Relaxed structures from a DFT study of interstitial N in HfO2 (P21/c)

They can include metastable forms, forms that only their symmetry keeps from distorting, and reference structures, such as a clean host or a free molecule. Many lattices were held, and may come from another functional. Learned potentials proposed many of the starting structures, and made any amorphous part.

A supercell with the defect (32 Hf, 1 N and 64 O atoms, charge +3), relaxed in r2SCAN:
97
Lattice="1.7293 0 -10.4475 9.3624 0 5.2101 -5.1136 -10.3633 0.0068" pbc="T T T"
O -1.311 -8.782 -9.675
Hf 0.383 -2.369 -9.351
Hf -2.687 -10.056 -8.927
O -0.765 -6.082 -8.642
O 4.151 -1.319 -8.57
N 3.498 -2.401 -8.347
O 1.004 -9.054 -7.921
O 1.053 -3.843 -7.947
O 1.53 -6.556 -7.718
O 1.484 -1.273 -7.72
O -1.735 -9.522 -7.106
O 3.298 -4.437 -6.929
Hf 5.095 -5.389 -6.755
Hf -0.031 -5.405 -6.726
Hf 5.124 -0.146 -6.641
Hf 2.198 -7.985 -6.272
Hf 2.192 -2.798 -6.301
Hf 7.316 -2.809 -6.32
O 3.931 -6.935 -6.078
O -1.188 -6.915 -6.015
O 3.912 -1.678 -6.002
O 5.743 -3.921 -5.369
O 0.616 -9.109 -5.289
O 5.677 -9.093 -5.331
O 0.607 -3.926 -5.325
O 1.116 -6.435 -5.098
O 6.226 -6.448 -5.138
O 1.102 -1.246 -5.114
O 6.252 -1.247 -5.132
O -2.15 -8.66 -4.438
O 2.907 -8.601 -4.384
O 8.058 -3.466 -4.438
O 2.911 -3.426 -4.395
Hf -0.475 -2.374 -4.156
Hf -0.447 -7.55 -4.111
Hf 4.621 -7.506 -4.15
Hf 4.658 -2.384 -4.138
Hf -3.352 -10.133 -3.71
Hf 1.766 -10.149 -3.669
Hf 6.879 -4.995 -3.732
Hf 1.739 -4.945 -3.696
O -1.603 -6.046 -3.39
O 3.475 -5.993 -3.437
O 3.46 -0.897 -3.389
O 8.6 -0.844 -3.448
O 5.327 -3.859 -2.754
O 0.177 -9.022 -2.699
O 5.253 -8.984 -2.724
O 0.174 -3.823 -2.715
O 0.692 -6.496 -2.474
O 5.797 -6.516 -2.528
O 0.668 -1.322 -2.523
O 5.791 -1.341 -2.534
O -2.616 -9.501 -1.82
O 2.467 -9.524 -1.763
O 7.631 -4.35 -1.831
O 2.503 -4.264 -1.727
Hf 4.225 -5.406 -1.557
Hf 4.223 -0.192 -1.561
Hf -0.876 -5.406 -1.489
Hf 9.317 -0.198 -1.504
Hf 6.513 -2.823 -1.183
Hf 1.292 -2.729 -1.197
Hf 1.324 -7.979 -1.08
Hf 6.459 -7.978 -1.094
O 8.201 -1.765 -0.862
O -2.089 -6.927 -0.808
O 3.066 -6.918 -0.84
O 3.06 -1.723 -0.673
O 4.902 -3.923 -0.158
O -0.247 -9.126 -0.09
O 4.875 -9.081 -0.113
O -0.035 -3.927 -0.063
O 5.499 -1.215 0.046
O 0.195 -6.482 0.13
O 5.387 -6.423 0.084
O 0.279 -1.251 0.121
O 7.139 -3.426 0.796
O 2.052 -8.553 0.851
Hf 4.18 -2.395 0.951
Hf -1.382 -7.618 1.075
Hf 3.813 -7.532 1.063
O 2.063 -3.275 1.239
Hf 0.924 -10.079 1.529
Hf 6.057 -5.006 1.533
Hf 0.789 -5.145 1.613
O 2.651 -5.918 1.717
O 7.732 -0.833 1.772
O 4.429 -9.025 2.494
O 4.484 -3.826 2.47
O 4.921 -6.519 2.693
O 4.847 -1.285 2.654
O 1.6 -9.519 3.445
O 6.77 -4.328 3.436
Hf 8.45 -0.2 3.669
Hf 5.556 -8.001 4.105
O 7.334 -1.756 4.384

A supercell with the defect (32 Hf, 1 N and 64 O atoms, charge +3), relaxed in HSE06:
97
Lattice="1.7293 0 -10.4475 9.3624 0 5.2101 -5.1136 -10.3633 0.0068" pbc="T T T"
O -1.309 -8.791 -9.69
Hf 0.379 -2.367 -9.349
Hf -2.691 -10.05 -8.93
O -0.776 -6.1 -8.622
O 4.144 -1.34 -8.57
N 3.505 -2.403 -8.366
O 1.058 -3.843 -7.952
O 1.014 -9.053 -7.921
O 1.521 -6.55 -7.707
O 1.478 -1.267 -7.714
O -1.725 -9.512 -7.125
O 3.301 -4.428 -6.937
Hf 5.087 -5.392 -6.754
Hf -0.039 -5.406 -6.724
Hf 5.124 -0.143 -6.635
Hf 2.202 -7.984 -6.268
Hf 2.192 -2.799 -6.301
Hf 7.322 -2.813 -6.321
O 3.921 -6.922 -6.059
O -1.202 -6.896 -5.993
O 3.904 -1.668 -5.997
O 5.754 -3.919 -5.38
O 0.624 -9.108 -5.294
O 5.685 -9.092 -5.337
O 0.616 -3.925 -5.33
O 1.104 -6.438 -5.088
O 6.213 -6.448 -5.133
O 1.091 -1.247 -5.106
O 6.242 -1.246 -5.129
O -2.138 -8.678 -4.457
O 8.073 -3.485 -4.461
O 2.916 -8.616 -4.4
O 2.918 -3.437 -4.41
Hf -0.481 -2.373 -4.158
Hf -0.451 -7.551 -4.108
Hf 4.616 -7.504 -4.15
Hf 4.652 -2.382 -4.144
Hf -3.347 -10.133 -3.712
Hf 1.77 -10.15 -3.667
Hf 6.884 -4.995 -3.735
Hf 1.743 -4.943 -3.696
O -1.613 -6.067 -3.367
O 3.465 -6.006 -3.422
O 3.449 -0.911 -3.373
O 8.586 -0.865 -3.43
O 5.34 -3.859 -2.767
O 0.185 -9.025 -2.702
O 5.26 -8.982 -2.732
O 0.186 -3.823 -2.722
O 0.682 -6.495 -2.463
O 5.788 -6.513 -2.522
O 0.657 -1.32 -2.516
O 5.781 -1.339 -2.532
O 7.645 -4.33 -1.854
O -2.605 -9.486 -1.836
O 2.48 -9.506 -1.781
O 2.512 -4.25 -1.745
Hf 4.222 -5.406 -1.56
Hf 4.219 -0.192 -1.564
Hf -0.877 -5.41 -1.484
Hf 9.316 -0.201 -1.504
Hf 6.521 -2.823 -1.191
Hf 1.294 -2.729 -1.206
Hf 1.33 -7.981 -1.077
Hf 6.463 -7.978 -1.094
O -2.101 -6.912 -0.789
O 3.057 -6.9 -0.823
O 8.192 -1.749 -0.846
O 3.06 -1.721 -0.661
O 4.913 -3.916 -0.17
O -0.239 -9.126 -0.093
O 4.888 -9.08 -0.12
O -0.013 -3.93 -0.068
O 5.501 -1.215 0.048
O 0.182 -6.486 0.142
O 5.378 -6.424 0.09
O 0.27 -1.254 0.129
O 2.065 -8.573 0.833
O 7.152 -3.447 0.774
Hf 4.195 -2.396 0.942
Hf -1.391 -7.621 1.076
Hf 3.811 -7.53 1.063
O 2.08 -3.279 1.254
Hf 0.926 -10.076 1.531
Hf 6.066 -5.009 1.535
Hf 0.785 -5.151 1.624
O 2.638 -5.939 1.738
O 7.718 -0.85 1.79
O 4.44 -9.027 2.488
O 4.503 -3.828 2.459
O 4.912 -6.518 2.699
O 4.833 -1.283 2.654
O 1.611 -9.499 3.428
O 6.787 -4.312 3.418
Hf 8.443 -0.2 3.667
Hf 5.559 -8.001 4.104
O 7.323 -1.737 4.402

A supercell with the defect (32 Hf, 1 N and 64 O atoms, charge +3), relaxed in PBEsol:
97
Lattice="1.7293 0 -10.4475 9.3624 0 5.2101 -5.1136 -10.3633 0.0068" pbc="T T T"
O -1.311 -8.777 -9.675
Hf 0.386 -2.365 -9.353
Hf -2.687 -10.054 -8.93
O -0.765 -6.078 -8.641
O 4.151 -1.318 -8.558
N 3.493 -2.403 -8.322
O 1.007 -9.052 -7.917
O 1.056 -3.841 -7.949
O 1.527 -6.559 -7.719
O 1.487 -1.275 -7.729
O -1.733 -9.521 -7.107
O 3.296 -4.447 -6.924
Hf 5.098 -5.395 -6.752
Hf -0.028 -5.408 -6.726
Hf 5.127 -0.149 -6.641
Hf 2.196 -7.99 -6.272
Hf 2.197 -2.802 -6.308
Hf 7.313 -2.812 -6.321
O 3.929 -6.936 -6.075
O -1.189 -6.912 -6.013
O 3.912 -1.676 -5.998
O 5.744 -3.921 -5.366
O 0.617 -9.109 -5.286
O 5.677 -9.092 -5.333
O 0.61 -3.924 -5.326
O 1.116 -6.434 -5.1
O 6.226 -6.446 -5.141
O 1.104 -1.243 -5.12
O 6.252 -1.246 -5.13
O -2.148 -8.658 -4.439
O 2.91 -8.603 -4.386
O 8.061 -3.465 -4.44
O 2.915 -3.425 -4.399
Hf -0.47 -2.368 -4.159
Hf -0.444 -7.544 -4.11
Hf 4.624 -7.502 -4.15
Hf 4.661 -2.379 -4.136
Hf -3.352 -10.128 -3.713
Hf 1.764 -10.145 -3.668
Hf 6.877 -4.989 -3.732
Hf 1.738 -4.938 -3.698
O -1.606 -6.045 -3.388
O 3.473 -5.993 -3.436
O 3.458 -0.896 -3.388
O 8.599 -0.845 -3.445
O 5.328 -3.858 -2.751
O 0.177 -9.022 -2.696
O 5.253 -8.984 -2.724
O 0.172 -3.823 -2.716
O 0.691 -6.497 -2.476
O 5.797 -6.517 -2.53
O 0.668 -1.324 -2.53
O 5.789 -1.341 -2.532
O -2.615 -9.502 -1.819
O 2.471 -9.523 -1.765
O 7.634 -4.348 -1.833
O 2.505 -4.261 -1.735
Hf 4.226 -5.411 -1.558
Hf 4.225 -0.197 -1.558
Hf -0.875 -5.411 -1.49
Hf 9.32 -0.202 -1.505
Hf 6.51 -2.828 -1.181
Hf 1.288 -2.733 -1.2
Hf 1.321 -7.983 -1.08
Hf 6.459 -7.982 -1.096
O 8.197 -1.762 -0.86
O -2.091 -6.926 -0.807
O 3.061 -6.915 -0.837
O 3.057 -1.727 -0.672
O 4.901 -3.924 -0.155
O -0.247 -9.126 -0.089
O 4.876 -9.08 -0.113
O -0.03 -3.929 -0.064
O 5.497 -1.212 0.047
O 0.195 -6.483 0.128
O 5.386 -6.421 0.081
O 0.279 -1.249 0.114
O 2.056 -8.555 0.848
O 7.141 -3.424 0.794
Hf 4.175 -2.393 0.952
Hf -1.381 -7.612 1.076
Hf 3.816 -7.528 1.063
O 2.053 -3.279 1.254
Hf 0.923 -10.076 1.53
Hf 6.054 -5 1.532
Hf 0.787 -5.145 1.615
O 2.651 -5.92 1.722
O 7.73 -0.835 1.773
O 4.431 -9.026 2.493
O 4.482 -3.826 2.474
O 4.922 -6.521 2.691
O 4.846 -1.285 2.656
O 1.605 -9.518 3.443
O 6.771 -4.327 3.433
Hf 8.454 -0.205 3.668
Hf 5.554 -8.006 4.105
O 7.332 -1.755 4.385

A supercell with the defect (32 Hf, 1 N and 64 O atoms, charge +3), relaxed in RPBE:
97
Lattice="1.7293 0 -10.4475 9.3624 0 5.2101 -5.1136 -10.3633 0.0068" pbc="T T T"
O -1.322 -8.765 -9.65
Hf 0.387 -2.373 -9.354
Hf -2.694 -10.058 -8.923
O -0.741 -6.045 -8.681
O 4.163 -1.299 -8.583
N 3.503 -2.393 -8.336
O 0.986 -9.056 -7.916
O 1.04 -3.844 -7.94
O 1.54 -6.57 -7.73
O 1.49 -1.283 -7.726
O -1.754 -9.544 -7.078
O 3.277 -4.466 -6.898
Hf 5.098 -5.386 -6.758
Hf -0.025 -5.406 -6.729
Hf 5.125 -0.148 -6.643
Hf 2.195 -7.988 -6.273
Hf 2.187 -2.799 -6.298
Hf 7.312 -2.804 -6.322
O -1.161 -6.953 -6.052
O 3.952 -6.969 -6.116
O 3.923 -1.699 -6.015
O 5.726 -3.923 -5.361
O 0.602 -9.113 -5.278
O 5.659 -9.095 -5.324
O 0.591 -3.93 -5.315
O 1.132 -6.43 -5.11
O 6.241 -6.445 -5.149
O 1.114 -1.241 -5.123
O 6.268 -1.244 -5.139
O -2.173 -8.622 -4.403
O 2.889 -3.395 -4.361
O 8.03 -3.425 -4.399
O 2.882 -8.564 -4.349
Hf 4.623 -7.505 -4.153
Hf -0.473 -2.373 -4.155
Hf -0.443 -7.546 -4.112
Hf 4.662 -2.386 -4.136
Hf -3.356 -10.131 -3.71
Hf 1.764 -10.15 -3.67
Hf 6.875 -4.994 -3.733
Hf 1.734 -4.945 -3.695
O 3.495 -5.96 -3.471
O 8.628 -0.801 -3.488
O -1.576 -6 -3.428
O 3.481 -0.864 -3.42
O 0.164 -9.014 -2.691
O 5.235 -8.982 -2.712
O 5.312 -3.858 -2.745
O 0.155 -3.821 -2.705
O 0.707 -6.498 -2.483
O 5.812 -6.523 -2.539
O 0.683 -1.327 -2.536
O 5.804 -1.347 -2.543
O -2.64 -9.535 -1.789
O 7.603 -4.394 -1.791
O 2.438 -9.565 -1.723
O 2.485 -4.292 -1.699
Hf 4.226 -5.409 -1.56
Hf 4.225 -0.192 -1.562
Hf -0.875 -5.4 -1.489
Hf 9.316 -0.197 -1.503
Hf 6.512 -2.826 -1.184
Hf 1.292 -2.731 -1.195
Hf 1.319 -7.978 -1.08
Hf 6.456 -7.977 -1.093
O 3.085 -6.954 -0.874
O 8.229 -1.807 -0.9
O -2.067 -6.959 -0.846
O 3.074 -1.741 -0.695
O 4.894 -3.935 -0.155
O -0.261 -9.129 -0.083
O 4.858 -9.085 -0.102
O -0.049 -3.923 -0.051
O 5.513 -1.204 0.034
O 0.209 -6.475 0.117
O 5.399 -6.42 0.075
O 0.295 -1.244 0.11
O 7.104 -3.376 0.838
O 2.022 -8.508 0.892
Hf 4.189 -2.394 0.947
Hf -1.378 -7.617 1.072
Hf 3.813 -7.531 1.064
O 2.069 -3.278 1.242
Hf 0.924 -10.078 1.531
Hf 6.051 -5.005 1.533
Hf 0.792 -5.144 1.61
O 2.675 -5.878 1.681
O 7.76 -0.791 1.734
O 4.412 -9.02 2.503
O 4.469 -3.82 2.481
O 4.934 -6.522 2.683
O 4.867 -1.286 2.65
O 1.574 -9.563 3.484
O 6.742 -4.366 3.475
Hf 8.455 -0.202 3.671
Hf 5.552 -8.002 4.105
O 7.364 -1.8 4.345
